Relaxed surfaces of P2S3 (P21/c)

Miller indices refer to the conventional cell with roughly a = 7.0 Å, b = 12.0 Å, c = 11.5 Å, beta = 103.8°. A slab's termination, or an adsorbate's site, needn't be the most stable one. Unless it was free, the lattice is the bulk crystal's, which may come from another functional.

A (010) slab (16 P and 24 S atoms), relaxed in r2SCAN+rVV10:
40
Lattice="6.992 0 0 -2.7564 11.1897 0 0 0 23.3311" pbc="T T F"
S 2.355 7.513 6.736
S 1.631 10.814 6.888
S 5.703 3.148 7.217
S -1.445 6.669 7.185
P 0.666 3.945 7.328
S -2.274 9.957 7.338
S 1.892 2.24 7.629
P 2.722 9.407 7.608
P 3.583 6.229 7.879
P -0.897 8.486 8.104
P 5.128 2.704 9.194
P 0.648 4.968 9.414
S 2.333 8.946 9.633
P 1.518 1.79 9.654
S 6.517 1.226 9.932
P 3.556 7.25 9.968
S 5.687 4.504 10.133
S -1.478 8.047 10.075
S 2.604 0.38 10.387
S 1.904 3.673 10.521
S 0.526 9.268 12.81
S 1.226 5.975 12.944
S 4.308 10.099 13.198
S -0.1 2.452 13.256
P 4.935 1.655 13.363
S 5.139 6.821 13.399
S 3.711 3.352 13.698
P 0.14 7.385 13.677
P -0.73 10.563 13.917
P 3.75 8.299 14.138
P 0.481 2.891 15.227
P 4.962 0.634 15.452
P 4.1 3.812 15.724
S 0.514 7.835 15.702
S -0.896 4.362 15.993
P -0.712 9.54 16.003
S -0.066 1.074 16.146
S 4.325 8.743 16.114
S 3.009 5.219 16.444
S 3.734 1.918 16.596

A (021) slab (32 P and 48 S atoms), relaxed in r2SCAN+rVV10:
80
Lattice="6.992 0 0 1.4791 25.39 0 0 0 25.0195" pbc="T T F"
P 2.121 17.59 6.828
S 4.093 18.296 7.063
S 1.877 5.302 7.315
S 5.679 6.293 7.425
P 0.654 6.942 7.867
S 7.914 18.961 7.909
P 2.128 15.694 8.184
S 5.445 21.549 8.523
S 2.614 2.358 8.827
S 6.52 3.313 8.865
P 1.524 3.937 8.883
P 5.134 4.965 8.968
S 4.095 15.723 8.966
P 4.681 17.747 9.011
S 5.571 9.419 9.061
S 2.381 10.372 9.074
S 2.361 22.134 9.308
P 3.61 8.694 9.458
S 7.884 16.327 9.778
P 4.359 22.472 9.812
P 1.308 18.388 9.902
S 4.748 24.546 9.914
P 0.669 6.852 10.191
S 3.316 18.72 10.377
S 1.918 5.183 10.542
S 5.713 6.105 10.634
P 6.119 10.569 10.743
P 7.979 23.101 10.659
S 1.556 25.13 10.684
P 2.75 11.6 10.756
S 4.739 12.228 10.78
S 1.65 13.178 10.82
S 7.235 19.283 11.23
P 3.517 25.18 11.513
P 3.588 8.576 11.779
S 4.733 21.934 11.821
P 4.952 2.084 12.13
S 5.541 9.235 12.259
S 2.36 10.221 12.304
S 6.914 2.824 12.408
S 1.557 22.566 12.611
S 6.111 15.169 12.715
S 2.93 16.155 12.761
P 3.519 23.306 12.89
S 3.738 3.456 13.199
P 4.883 16.814 13.241
P 4.954 0.21 13.506
S 1.236 6.107 13.79
S 6.821 12.212 14.2
S 3.732 13.162 14.239
S 6.915 0.26 14.335
P 5.722 13.79 14.263
P 2.352 14.821 14.277
P 0.492 2.289 14.36
S 2.758 19.285 14.385
S 6.553 20.207 14.478
S 5.155 6.67 14.643
P 7.802 18.538 14.829
S 3.723 0.844 15.106
P 7.163 7.002 15.118
P 4.112 2.918 15.208
S 0.587 9.063 15.241
P 4.861 16.696 15.562
S 6.11 3.256 15.711
S 6.09 15.018 15.946
P 3.79 7.643 16.009
S 2.9 15.971 15.959
S 4.376 9.667 16.054
P 3.337 20.425 16.052
P 6.947 21.453 16.136
S 1.951 22.077 16.155
S 5.857 23.032 16.193
S 3.026 3.841 16.497
P 6.343 9.696 16.835
S 0.557 6.429 17.111
P 7.817 18.448 17.152
S 2.792 19.097 17.594
S 6.594 20.088 17.704
S 4.378 7.094 17.956
P 6.35 7.8 18.192

A (011) slab (32 P and 48 S atoms), relaxed in r2SCAN+rVV10:
80
Lattice="6.992 0 0 -2.7564 16.4019 0 0 0 31.7794" pbc="T T F"
S 1.205 13.901 6.846
S -1.889 14.258 7.748
P 0.112 14.432 8.326
S 1.869 6.706 8.611
S 5.673 7.611 9.039
S 0.497 16.391 9.03
S 2.603 3.425 9.077
P 3.732 14.826 9.311
S -0.482 4.322 9.418
P 1.515 4.902 9.643
P 0.648 8.076 9.672
S 0.074 0.346 9.948
P 5.125 5.851 10.056
S 0.474 13.336 10.096
P 2.035 0.126 10.751
S 4.28 13.721 11.012
P -0.743 14.33 11.515
S 1.906 5.533 11.619
S -1.45 9.995 11.596
P 0.659 7.225 11.837
P 3.596 9.143 11.77
S 2.339 10.832 11.931
S 5.703 6.372 12.009
P 4.948 2.12 12.076
S -0.084 2.719 12.599
P 2.19 16.295 12.742
S 3.724 3.063 13.535
P -0.887 10.558 13.547
S 4.137 16.063 13.583
P 3.589 8.328 13.946
P 2.726 11.51 13.897
S 4.715 12.107 14.117
P 0.473 1.567 14.266
S 1.633 13.006 14.419
S 0.93 16.369 14.44
S -1.445 8.814 14.58
S 1.234 5.335 15.002
S 2.357 9.724 14.962
P 4.086 1.878 15.242
S 6.077 2.044 15.851
S 5.15 5.59 15.929
P 0.15 5.756 16.538
S 3.001 2.298 16.777
S -0.878 14.312 16.818
S 2.924 15.222 17.2
S 0.55 7.667 17.339
S -0.154 11.03 17.361
P 3.762 6.067 17.514
S 3.756 11.929 17.663
P -2.11 15.708 17.834
P -1.247 12.526 17.882
S 0.511 4.57 18.244
S 4.334 7.973 18.197
P 2.366 13.478 18.233
P -0.711 7.741 19.038
S 4.32 4.915 19.181
P -0.713 5.514 19.703
S 5.524 1.262 19.771
S -0.86 13.204 19.848
P 3.577 0.408 19.942
P -2.117 14.893 20.01
S 2.329 2.101 20.16
S 2.929 14.041 20.183
P 2.222 9.706 20.265
S 4.191 10.315 20.768
P 2.2 7.508 21.029
P 6.103 1.783 21.723
S 1.005 10.7 21.683
S 4.162 7.288 21.831
P 2.721 2.732 22.137
P 0.831 15.96 22.107
S 4.718 3.312 22.361
P 4.739 9.21 22.469
S 5.555 0.023 22.74
S 1.632 4.209 22.703
S 0.982 7.645 22.749
S 2.366 0.928 23.168
P 1.367 9.604 23.453
S 3.368 9.777 24.032
S 0.274 10.135 24.933

A (111) slab (48 P and 72 S atoms), relaxed in r2SCAN+rVV10:
120
Lattice="13.8817 0 0 -4.9101 14.0047 0 0 0 28.3182" pbc="T T F"
S 12.265 3.558 6.751
P -0.287 1.878 6.979
S 3.294 8.57 7.309
S 4.612 3.259 7.419
P 5.281 9.24 7.506
S 5.15 11.36 7.869
P 4.907 5.26 8.018
S 12.547 0.457 8.121
S 10.31 5.697 8.188
S 1.172 2.448 8.379
P 8.819 11.255 8.398
P 11.515 4.257 8.576
P -3.252 12.703 8.587
S 9.685 9.339 8.654
S 5.102 0.271 8.901
S -1.672 11.332 8.891
S 1.96 11.05 9.137
P 5.139 2.174 9.152
P 2.345 8.961 9.163
S 3.272 5.654 9.329
S 5.773 8.37 9.353
S 7.058 2.969 9.494
P 6.688 5.054 9.498
P 3.884 11.842 9.469
S 10.613 2.683 9.651
S 3.982 13.749 9.665
S -0.773 4.732 9.879
P 12.226 1.367 10.023
P -2.593 9.765 9.951
P 0.135 2.84 10.185
S 7.788 11.613 10.208
S -1.406 8.288 10.27
S -3.56 13.562 10.513
P 4.122 8.769 10.646
S 3.851 2.625 10.739
P 3.761 4.743 11.166
S 4.427 10.786 11.208
S 5.741 5.418 11.353
S 8.793 7.202 11.647
P 9.251 12.13 11.625
S -3.306 10.429 11.804
P 10.116 5.509 11.862
S -0.285 12.197 12.16
S 1.024 6.82 12.298
P 1.703 12.853 12.327
S 6.537 0.978 12.676
P 1.345 8.843 12.827
S 9.026 4.086 12.969
S 6.88 9.353 13.086
P 10.218 0.86 13.218
S 11.552 6.05 13.298
P 12.025 2.305 13.432
P 8.054 7.879 13.479
S 6.182 12.95 13.505
S -0.272 0.947 13.778
S 1.487 3.872 13.868
S 3.338 0.692 13.962
P -1.21 12.606 14.019
P 1.567 5.786 14.057
S -0.282 9.274 14.136
S 2.21 11.995 14.182
P 5.272 1.479 14.262
P 3.138 8.664 14.299
S 3.5 6.573 14.356
S 5.351 3.392 14.45
S 7.11 6.318 14.54
S 9.627 8.319 14.813
P 7.756 13.39 14.839
P 8.695 4.96 14.887
S 9.168 1.214 15.02
P 10.502 6.404 15.1
S 8.93 11.916 15.233
S 11.694 3.179 15.35
P 0.583 12.427 15.491
S 0.301 6.287 15.642
S 5.814 0.444 16.02
P 0.226 8.416 15.991
S 2.213 9.072 16.159
P 10.604 1.756 16.456
S 5.234 10.841 16.515
S 11.927 0.063 16.671
P 6.559 9.14 16.693
S 1.097 1.846 16.966
S -2.499 10.483 17.11
P 3.077 2.522 17.152
S 2.987 4.639 17.579
P -2.194 12.501 17.672
S 5.488 7.707 17.805
S 3.334 12.981 18.049
P 6.703 4.424 18.133
S 8.021 9.656 18.11
P 8.493 5.898 18.295
S 7.612 2.532 18.439
P 4.521 11.504 18.367
S 10.107 4.581 18.668
S -2.054 7.52 18.653
P 0.15 2.21 18.82
S -0.219 4.296 18.824
P -1.956 9.427 18.849
S 3.566 1.61 18.989
S -3.845 12.899 18.965
P 1.7 5.091 19.167
S -0.032 10.219 19.181
P -0.417 12.308 19.155
S 1.736 6.993 19.417
S 3.6 9.937 19.428
P 9.205 3.007 19.742
P 5.18 8.567 19.731
S 6.124 11.93 19.665
S 5.666 4.817 19.939
P 6.991 10.014 19.92
S 10.41 1.567 20.131
S 8.173 6.808 20.197
P 1.931 2.004 20.3
S -3.222 9.909 20.449
P -3.353 12.029 20.813
S 2.226 4.006 20.899
S -1.366 12.699 21.009
P 7.126 5.386 21.339
S 8.455 3.707 21.568

A (100) slab (32 P and 48 S atoms), relaxed in r2SCAN+rVV10:
80
Lattice="11.5242 0 0 0 11.9922 0 0 0 25.9088" pbc="T T F"
S 2.632 1.779 6.741
S 8.394 4.217 6.741
S 5.995 1.539 6.778
S 0.233 4.457 6.778
S 9.73 7.121 7.193
S 3.968 10.868 7.193
P 4.363 0.908 7.568
P 10.125 5.088 7.568
P 1.07 0.739 7.713
P 6.832 5.257 7.713
P 7.794 7.355 8.018
P 2.032 10.633 8.018
P 3.046 6.611 8.384
P 8.808 11.377 8.384
S 9.084 1.381 8.983
S 3.322 4.615 8.983
S 1.285 7.316 9.412
S 4.67 7.508 9.382
S 10.432 10.48 9.382
S 7.047 10.672 9.412
S 4.459 1.279 9.627
S 10.221 4.717 9.627
S 1.07 1.519 9.696
S 6.832 4.477 9.696
S 8.128 7.385 10.107
S 2.366 10.603 10.107
P 2.694 0.605 10.68
P 8.456 5.391 10.68
P 9.401 1.341 11.074
P 3.639 4.655 11.074
P 4.648 6.727 11.365
P 10.41 11.261 11.365
P 1.36 6.983 11.474
P 7.122 11.005 11.474
S 7.464 1.05 11.895
S 1.701 4.946 11.895
S 11.257 7.716 12.194
S 5.495 10.273 12.194
S 3.104 7.826 12.307
S 8.866 10.163 12.307
S 0.986 1.83 13.601
S 6.748 4.166 13.601
S 4.357 1.72 13.714
S 10.119 4.276 13.714
S 8.15 7.047 14.013
S 2.388 10.942 14.013
P 2.73 0.987 14.434
P 8.492 5.009 14.434
P 10.966 0.731 14.543
P 5.204 5.265 14.543
P 6.213 7.338 14.835
P 0.451 10.651 14.835
P 1.396 6.601 15.229
P 7.158 11.388 15.229
S 7.486 1.389 15.802
S 1.724 4.607 15.802
S 3.02 7.515 16.213
S 8.782 10.473 16.213
S 11.155 7.275 16.282
S 5.393 10.713 16.282
S 2.805 1.32 16.497
S 10.944 1.512 16.527
S 5.182 4.484 16.527
S 8.567 4.676 16.497
S 6.53 7.377 16.926
S 0.768 10.611 16.926
P 1.044 0.615 17.524
P 6.806 5.381 17.524
P 7.82 1.359 17.891
P 2.057 4.637 17.891
P 3.02 6.735 18.196
P 8.782 11.254 18.196
P 11.251 6.904 18.341
P 5.489 11.084 18.341
S 5.884 1.124 18.716
S 0.122 4.872 18.716
S 9.619 7.535 19.131
S 3.857 10.453 19.131
S 1.457 7.775 19.168
S 7.219 10.213 19.168

A (012) slab (48 P and 72 S atoms), relaxed in r2SCAN+rVV10:
120
Lattice="6.992 0 0 -2.7564 26.4663 0 0 0 31.782" pbc="T T F"
S 2.611 25.869 6.721
S 2.282 0.169 7.321
S 4.644 2.671 7.316
P 4.284 0.631 7.717
S 3.961 10.015 7.921
S 1.458 3.408 8.009
P 0.901 1.418 8.411
P 3.427 3.635 8.757
S 0.867 10.085 8.888
P -2.083 21.373 9.055
P -2.071 23.706 9.163
P 2.868 10.074 9.494
S -0.121 20.894 9.685
S 4.671 0.601 9.794
S -0.1 24.084 9.808
S 1.477 1.287 10.429
P 3.429 2.14 10.539
P -0.505 10.153 10.549
S 3.68 20.868 10.696
S 3.251 11.731 10.753
S 3.231 8.496 10.851
S 3.709 24.094 10.857
P 0.47 22.442 10.99
P 6.36 3.989 11.081
S 1.314 4.853 11.185
S 0.071 11.793 11.739
S 5.103 5.544 11.758
S 0.044 8.584 11.833
S 2.616 14.982 11.826
P 4.089 22.412 12.075
P 2.033 11.342 12.436
S 1.86 18.237 12.409
P 2.011 9.016 12.501
S -0.471 15.688 12.453
S -0.9 22.373 12.665
P 1.521 16.199 12.831
P 6.349 2.537 12.895
S 1.242 25.798 12.935
S -1.336 18.924 13.09
P 1.874 4.777 13.213
P 5.131 16.939 13.535
S 1.315 2.798 13.648
S 3.016 22.315 13.67
P 5.487 5.577 13.838
P 0.628 19.207 13.837
S -1.835 25.756 13.892
S 0.484 6.072 14.239
S 5.116 3.548 14.294
P 4.942 10.503 14.264
P 4.947 12.827 14.326
P 0.155 25.723 14.524
S 4.393 6.839 14.796
S 1.92 16.194 14.906
S -0.106 10.017 14.992
S -0.084 13.228 15.009
P 3.768 25.72 15.547
S -1.277 16.854 15.553
P 0.665 17.732 15.635
S 0.513 24.064 15.776
S 3.312 0.823 15.882
S 3.68 10.045 15.9
S 3.723 13.27 16.006
P 3.571 19.602 16.147
P 0.468 11.614 16.235
S -1.48 20.48 16.229
S 0.106 0.851 16.79
S 4.32 24.106 16.773
S 2.316 21.14 16.876
S 2.599 4.029 16.986
P 4.08 11.611 17.258
P 2.05 0.365 17.518
S -0.484 4.796 17.543
S 1.876 7.32 17.488
P -0.712 24.507 17.456
P 1.505 5.291 17.944
S -0.921 11.578 17.89
P 3.607 18.127 17.945
S 5.677 8.07 18.134
S 1.22 15.019 18.112
P -0.895 20.395 18.247
P 5.118 6.09 18.569
S -1.42 18.41 18.692
S 2.994 11.536 18.847
P 0.643 8.331 18.887
P 2.715 21.135 18.951
S 5.135 14.961 19.117
P 4.981 1.852 19.281
S 4.706 21.646 19.329
P 2.203 25.992 19.346
S 2.375 19.097 19.373
P 0.146 14.922 19.707
S -0.044 2.283 19.949
S 1.889 5.324 20.024
S 1.619 22.352 19.956
S 4.164 25.541 20.043
S 5.678 6.015 20.597
P 0.632 6.879 20.701
P 3.766 14.892 20.792
S 3.761 2.371 20.931
S 0.526 13.24 20.925
S 0.984 25.603 21.029
S 0.556 16.466 21.086
P 0.505 0.714 21.233
P 3.563 8.728 21.243
S 5.515 9.581 21.354
S 2.321 10.267 21.988
S 4.336 13.25 21.974
S 4.357 16.44 22.097
P 4.124 0.793 22.288
P -0.685 13.628 22.619
P -0.674 15.961 22.727
S 6.125 0.783 22.894
P 3.565 7.232 23.025
P -0.901 9.449 23.371
S 5.534 7.459 23.773
S 3.031 0.853 23.861
P 2.708 10.237 24.065
S 2.348 8.197 24.466
S 4.71 10.699 24.461
S 1.624 11.465 25.061

A (001) slab (16 P and 24 S atoms), relaxed in r2SCAN+rVV10:
40
Lattice="6.992 0 0 0 11.9922 0 0 0 24.0663" pbc="T T F"
S 3.989 1.589 6.771
P 6.279 6.63 7.04
S 1.246 7.342 7.401
S 0.903 1.192 7.642
P 6.301 4.565 8.13
P 2.899 0.912 8.197
S 5.049 7.781 8.313
S 3.243 10.883 8.698
S 1.283 4.508 8.867
P 6.508 0.531 9.159
P 1.844 6.499 9.238
S 0.048 10.544 9.62
S 5.092 4.93 9.831
S 3.297 1.807 10.071
P 5.465 6.971 10.217
P 2.015 10.62 10.407
S 0.476 7.264 10.73
S 0.099 1.484 10.94
P 2.044 0.734 11.392
S 4.392 7.735 11.62
S 2.6 4.257 12.446
P 4.948 11.258 12.674
S 6.893 10.509 13.127
S 6.516 4.728 13.336
P 4.977 1.372 13.66
P 1.527 5.021 13.849
S 3.695 10.185 13.995
S 1.9 7.062 14.235
S 6.944 1.448 14.446
P 5.147 5.493 14.828
P 0.484 11.462 14.908
S 5.709 7.484 15.199
S 3.749 1.109 15.369
S 1.943 4.211 15.753
P 0.691 7.427 15.937
P 4.093 11.08 15.87
S 6.089 10.8 16.424
S 5.746 4.65 16.665
P 0.713 5.362 17.026
S 3.003 10.404 17.295

A (110) slab (32 P and 48 S atoms), relaxed in r2SCAN+rVV10:
80
Lattice="11.5242 0 0 1.6724 13.7806 0 0 0 27.7538" pbc="T T F"
S 5.328 7.531 6.948
P 5.063 9.584 7.345
S 3.965 0.214 8.319
S 3.2 9.738 8.423
P 5.441 6.582 8.835
S 6.588 9.857 8.763
P 3.702 13.378 8.921
S 5.975 2.75 9.285
S 2.62 2.948 9.377
S 3.442 6.491 9.538
P 8.838 0.087 9.597
P 1.059 1.559 9.704
P 4.355 1.788 9.658
S 12.137 12.595 10.016
P 6.377 8.26 10.143
P 3.101 8.492 10.106
S 8.752 12.73 10.106
S 8.395 5.035 10.537
S 11.754 5.177 10.644
S 4.045 12.31 10.714
S 1.414 8.842 10.948
S 9.106 1.511 11.118
S 4.749 8.818 11.369
S 4.462 1.082 11.625
P 10.14 5.38 11.663
S 1.074 1.256 11.814
P 6.862 5.487 11.924
P 8.813 11.989 12.058
P 12.099 12.264 12.12
P 4.369 13.752 12.207
S 9.772 7.341 12.331
S 7.18 11.012 12.339
S 10.551 10.836 12.356
S 3.328 4.286 12.721
P 9.415 0.422 12.906
P 3.016 6.307 13.209
P 7.847 7.158 13.205
S 6.86 3.83 13.258
S 10.249 4.049 13.278
S 9.146 13.534 13.448
S 4.05 10.683 14.305
P 3.677 3.278 14.549
P 8.509 4.129 14.545
S 1.276 6.387 14.476
S 4.664 6.606 14.496
P 2.109 10.014 14.848
S 8.196 6.15 15.033
S 1.753 3.095 15.422
S 6.017 13.205 15.415
S 2.645 13.38 15.397
P 8.828 10.464 15.547
P 12.622 11.953 15.634
P 4.383 12.227 15.696
P 4.662 4.949 15.83
S 10.45 9.18 15.94
P 1.384 5.056 16.091
S 7.062 9.354 16.129
S 6.775 1.618 16.384
S 2.419 8.925 16.636
S 10.111 1.594 16.806
S 9.151 11.907 17.04
S 11.294 5.259 17.109
S 3.129 5.401 17.217
P 8.423 1.944 17.648
P 5.147 2.176 17.611
S 4.445 11.486 17.648
S 12.584 11.621 17.738
P 10.465 8.877 18.05
P 7.169 8.648 18.095
S 8.082 3.945 18.216
P 2.686 10.349 18.157
S 8.904 7.488 18.377
S 5.549 7.686 18.469
P 9.495 10.839 18.832
P 6.083 3.854 18.919
S 4.936 0.579 18.991
S 8.324 0.698 19.331
S 7.56 10.222 19.435
P 6.461 0.852 20.409
S 6.196 2.905 20.805

A (101) slab (48 P and 72 S atoms), relaxed in r2SCAN+rVV10:
120
Lattice="11.9922 0 0 0 14.8405 0 0 0 31.3266" pbc="T T F"
P 11.425 1.864 6.773
S 10.692 3.886 6.844
S 1.416 1.922 7.474
S 1.813 11.257 7.774
P 0.727 13.06 7.94
S 10.513 0.865 8.382
S 10.177 6.539 8.613
P 10.643 12.284 8.641
P 10.944 4.786 8.72
S 10.935 10.193 8.777
S 0.984 4.711 9.288
S 1.677 8.275 9.335
P 0.979 10.061 9.3
P 6.645 11.565 9.444
P 1.317 2.624 9.473
S 7.317 13.613 9.541
S 1.49 13.969 9.709
P 11.237 1.82 10.147
S 4.641 11.587 10.08
S 10.089 3.594 10.232
S 4.194 6.118 10.425
P 5.276 7.927 10.572
S 10.596 12.947 10.647
S 7.534 10.582 11.074
S 1.312 10.914 11.182
S 7.725 1.421 11.313
P 7.355 7.161 11.281
P 0.594 12.95 11.322
S 7.069 5.066 11.435
P 6.991 14.491 11.414
S 4.95 14.375 11.926
S 4.323 3.157 11.995
P 5.034 4.942 11.956
P 11.408 6.457 12.073
P 4.662 12.275 12.084
S 10.695 8.493 12.158
S 4.503 8.84 12.338
S 1.406 6.49 12.753
P 6.732 11.513 12.819
S 7.831 13.318 12.949
S 1.857 0.99 13.122
P 0.748 2.789 13.209
S 7.398 7.829 13.287
S 10.492 5.472 13.694
S 4.697 5.8 13.835
P 10.654 2.016 13.884
S 10.287 11.155 13.923
P 5.408 7.839 13.957
P 11.011 9.374 14.025
S 10.958 14.764 14.086
S 1.05 9.267 14.579
P 6.545 1.306 14.739
P 0.994 14.672 14.661
S 7.276 3.337 14.798
P 1.345 7.171 14.755
S 1.73 12.897 14.777
S 1.484 3.735 14.972
S 4.568 1.354 15.445
P 11.255 6.407 15.453
S 10.157 8.211 15.565
S 4.161 10.692 15.762
S 10.564 2.708 15.882
P 5.259 12.496 15.873
S 7.48 0.327 16.354
S 1.279 0.725 16.529
S 7.727 6.005 16.549
P 0.549 2.756 16.587
P 7.341 11.732 16.572
P 6.99 4.231 16.665
S 7.047 9.636 16.748
S 4.962 4.138 17.241
P 5.015 9.529 17.302
P 4.658 2.046 17.443
S 4.291 7.747 17.404
P 11.404 11.063 17.37
S 10.693 13.102 17.491
S 4.496 13.43 17.633
S 1.402 11.074 18.039
P 6.744 1.273 18.118
S 7.853 3.071 18.204
S 1.835 5.585 18.378
P 0.736 7.39 18.507
S 7.402 12.413 18.574
S 10.499 10.063 18.989
P 10.658 6.627 19.242
S 4.699 10.41 19.168
S 10.319 0.905 19.332
P 5.412 12.446 19.254
S 10.946 4.528 19.401
P 11.03 13.96 19.371
P 0.995 4.412 19.912
S 1.073 13.837 19.892
S 1.729 2.641 20.014
P 6.59 5.953 20.005
P 1.359 11.742 20.045
S 7.308 7.988 20.144
S 1.538 8.32 20.252
S 4.6 5.956 20.679
P 11.272 10.975 20.755
S 10.19 12.785 20.901
S 4.093 0.468 21.095
P 5.241 2.242 21.179
S 10.638 7.316 21.246
S 7.487 4.934 21.617
S 1.321 5.289 21.786
P 7.313 1.438 21.854
P 0.649 7.337 21.883
P 6.975 8.841 22.027
S 7.673 10.627 21.991
S 6.98 14.191 22.038
S 4.939 8.71 22.55
P 4.948 14.116 22.607
P 4.647 6.619 22.685
S 4.18 12.363 22.714
S 4.517 3.197 22.944
P 6.723 5.843 23.387
S 7.809 7.645 23.553
S 7.412 2.14 23.852
S 4.696 0.176 24.483
P 5.429 2.198 24.554

A (11-1) slab (32 P and 48 S atoms), relaxed in r2SCAN+rVV10:
80
Lattice="11.9645 0 0 -2.4752 13.6592 0 0 0 25.7391" pbc="T T F"
S 8.783 12.274 6.875
S 10.542 5.267 7.135
S 2.598 5.155 7.287
P 6.828 12.959 7.287
P 2.033 7.092 7.893
S 3.941 7.881 8.311
S 5.878 11.416 8.46
S 9.79 0.857 8.611
S 5.868 0.954 8.554
S 7.795 4.021 8.647
S 1.929 11.565 8.592
P 3.951 4.451 8.749
P 9.659 4.993 8.813
P 9.722 12.054 8.753
P 4.929 6.427 9.491
S 8.929 10.266 9.554
P 2.5 13.301 9.635
S 9.068 6.775 9.758
S 1.061 6.862 9.806
P 11.142 0.044 10.016
P 0.801 10.519 10.05
S 10.935 3.884 10.052
P 6.996 10.868 10.138
S 3.098 0.289 10.335
S 2.732 3.891 10.393
P 7.063 4.084 10.631
S 6.008 9.512 11.078
P 2.196 5.768 11.183
S 3.754 12.823 11.239
P -0.129 12.23 11.318
S 7.47 12.544 11.325
P 7.967 6.074 11.427
S 4.101 6.628 11.428
S 2.262 9.743 11.37
S 8.221 2.627 11.664
P 10.102 3.521 12.006
S -1.003 8.934 12.622
P 2.887 11.354 12.567
S 9.457 5.375 12.758
S 1.175 5.692 12.81
S 1.3 1.706 12.929
S 4.983 2.023 12.981
S 1.003 12.124 13.117
P 9.077 9.703 13.172
P 4.338 3.877 13.733
S 6.219 4.771 14.075
S 10.339 0.77 14.311
P 6.473 1.324 14.312
S 4.494 8.514 14.414
P 0.129 8.828 14.421
S 9.703 11.314 14.369
S 8.21 8.234 14.5
P 0.279 1.631 14.556
S 5.957 11.546 14.661
P 7.376 3.314 15.108
S -0.257 3.507 15.346
S -0.623 7.109 15.404
P 4.969 10.19 15.601
S 3.504 3.514 15.687
P 3.298 7.354 15.723
P -0.801 10.538 15.689
S 1.414 0.537 15.933
S 5.372 0.623 15.981
P 9.464 7.756 16.104
P 9.511 0.971 16.248
S 3.036 10.792 16.185
P 4.781 2.406 16.926
P 10.488 2.948 16.99
P 2.242 9.003 16.986
S 6.645 3.377 17.092
S 4.649 6.541 17.129
S 10.035 9.492 17.147
S 8.572 6.444 17.185
S 6.087 9.641 17.279
S 8.023 13.176 17.428
P 0.442 0.306 17.846
S -0.123 2.243 18.452
P 5.136 8.098 18.452
S 3.898 2.132 18.605
S 3.181 8.784 18.864
